Relaxed crystal structures

Lu3Cu4Ge4 (Immm), relaxed in r2SCAN:
{"group": "Immm", "cell": {"a": 4.099, "b": 6.564, "c": 13.621}, "sites": [["Lu", "2a", 0, 0, 0], ["Lu", "4j", 0.5, 0, 0.371], ["Cu", "8l", 0, 0.3088, 0.3294], ["Ge", "4h", 0, 0.1931, 0.5], ["Ge", "4i", 0, 0, 0.2169]]}

La3Pd4Ge4 (Immm), relaxed in PBEsol:
{"group": "Immm", "cell": {"a": 4.154, "b": 4.36, "c": 25.124}, "sites": [["La", "2a", 0, 0, 0], ["La", "4j", 0.5, 0, 0.3522], ["Pd", "4j", 0.5, 0, 0.097], ["Pd", "4i", 0, 0, 0.2504], ["Ge", "4j", 0.5, 0, 0.1961], ["Ge", "4i", 0, 0, 0.4504]]}

La4Pt3Ge4 (C2/m), relaxed in r2SCAN:
{"group": "C2/m", "cell": {"a": 16.588, "b": 4.378, "c": 7.086, "beta": 102.32}, "sites": [["La", "4i", 0.3575, 0, 0.05], ["La", "4i", 0.4035, 0, 0.6066], ["Pt", "2a", 0, 0, 0], ["Pt", "4i", 0.2033, 0, 0.6776], ["Ge", "4i", 0.0489, 0, 0.6787], ["Ge", "4i", 0.2211, 0, 0.3076]]}

Y4Pt3Ge4 (C2/m), relaxed in r2SCAN:
{"group": "C2/m", "cell": {"a": 15.357, "b": 4.311, "c": 6.886, "beta": 107.19}, "sites": [["Y", "4i", 0.3478, 0, 0.0701], ["Y", "4i", 0.4123, 0, 0.6104], ["Pt", "2a", 0, 0, 0], ["Pt", "4i", 0.2163, 0, 0.65], ["Ge", "4i", 0.0565, 0, 0.6778], ["Ge", "4i", 0.1873, 0, 0.2431]]}

La4Pt3Ge4 (Cm), relaxed in r2SCAN:
{"group": "Cm", "cell": {"a": 15.445, "b": 4.278, "c": 8.571, "beta": 106.33}, "sites": [["La", "2a", 0, 0, 0], ["La", "2a", -0.0029, 0, 0.4998], ["La", "2a", 0.7483, 0, 0.1286], ["La", "2a", 0.7462, 0, 0.6242], ["Pt", "2a", 0.5822, 0, 0.2889], ["Pt", "2a", 0.5826, 0, 0.7946], ["Pt", "2a", 0.3352, 0, 0.4181], ["Ge", "2a", 0.4134, 0, 0.2011], ["Ge", "2a", 0.4138, 0, 0.7137], ["Ge", "2a", 0.1666, 0, 0.3354], ["Ge", "2a", 0.1679, 0, 0.8342]]}

La3Pt4Ge4 (P-4m2), relaxed in r2SCAN:
{"group": "P-4m2", "cell": {"a": 4.314, "c": 12.648}, "sites": [["La", "1a", 0, 0, 0], ["La", "2g", 0, 0.5, 0.7079], ["Pt", "2g", 0, 0.5, 0.1993], ["Pt", "1c", 0.5, 0.5, 0.5], ["Pt", "1d", 0, 0, 0.5], ["Ge", "2f", 0.5, 0.5, 0.1], ["Ge", "2g", 0, 0.5, 0.3944]]}

Ac3Pt4Ge4 (Immm), relaxed in r2SCAN:
{"group": "Immm", "cell": {"a": 4.466, "b": 4.456, "c": 25.139}, "sites": [["Ac", "2a", 0, 0, 0], ["Ac", "4j", 0.5, 0, 0.3515], ["Pt", "4j", 0.5, 0, 0.0986], ["Pt", "4i", 0, 0, 0.2469], ["Ge", "4j", 0.5, 0, 0.1992], ["Ge", "4i", 0, 0, 0.4488]]}

La3Pt4Ge4 (Immm), relaxed in r2SCAN:
{"group": "Immm", "cell": {"a": 4.383, "b": 7.151, "c": 14.351}, "sites": [["La", "2a", 0, 0, 0], ["La", "4j", 0.5, 0, 0.3733], ["Pt", "8l", 0, 0.2993, 0.3244], ["Ge", "4h", 0, 0.1893, 0.5], ["Ge", "4i", 0, 0, 0.2199]]}

La3Pt4Ge4 (Immm), relaxed in r2SCAN:
{"group": "Immm", "cell": {"a": 4.298, "b": 4.368, "c": 25.307}, "sites": [["La", "2a", 0, 0, 0], ["La", "4j", 0.5, 0, 0.3514], ["Ge", "4j", 0.5, 0, 0.1002], ["Ge", "4i", 0, 0, 0.2505], ["Pt", "4j", 0.5, 0, 0.199], ["Pt", "4i", 0, 0, 0.4466]]}

La3Pt4Ge4 (Imm2), relaxed in r2SCAN:
{"group": "Imm2", "cell": {"a": 4.254, "b": 4.475, "c": 25.131}, "sites": [["La", "2a", 0, 0, 0], ["La", "2b", 0, 0.5, 0.1489], ["La", "2b", 0, 0.5, 0.8519], ["Pt", "2a", 0, 0, 0.2385], ["Pt", "2b", 0, 0.5, 0.3044], ["Pt", "2a", 0, 0, 0.4486], ["Pt", "2b", 0, 0.5, 0.5947], ["Ge", "2b", 0, 0.5, 0.4018], ["Ge", "2a", 0, 0, 0.5488], ["Ge", "2b", 0, 0.5, 0.6921], ["Ge", "2a", 0, 0, 0.7521]]}

Ac3Pt4Ge4 (Pmmm), relaxed in r2SCAN:
{"group": "Pmmm", "cell": {"a": 4.455, "b": 4.479, "c": 12.582}, "sites": [["Ac", "1a", 0, 0, 0], ["Ac", "2r", 0, 0.5, 0.3042], ["Pt", "1c", 0, 0, 0.5], ["Pt", "1h", 0.5, 0.5, 0.5], ["Pt", "2s", 0.5, 0, 0.1909], ["Ge", "2s", 0.5, 0, 0.3903], ["Ge", "2t", 0.5, 0.5, 0.1027]]}

Ac3Pt4Ge4 (C2/m), relaxed in PBEsol:
{"group": "I2/m", "cell": {"a": 4.439, "b": 4.402, "c": 24.897, "beta": 90.64}, "sites": [["Ac", "2a", 0, 0, 0], ["Ac", "4i", 0.5002, 0, 0.1483], ["Pt", "4i", 0.4956, 0, 0.402], ["Pt", "4i", 0.9681, 0, 0.2472], ["Ge", "4i", 0.478, 0, 0.3011], ["Ge", "4i", 0.9966, 0, 0.4491]]}

Ac3Pt4Ge4 (C2/m), relaxed in r2SCAN:
{"group": "I2/m", "cell": {"a": 4.487, "b": 4.47, "c": 24.992, "beta": 90.82}, "sites": [["Ac", "2a", 0, 0, 0], ["Ac", "4i", 0.4963, 0, 0.1486], ["Pt", "4i", 0.494, 0, 0.4014], ["Pt", "4i", 0.9626, 0, 0.2463], ["Ge", "4i", 0.4775, 0, 0.3], ["Ge", "4i", 0.9952, 0, 0.4485]]}
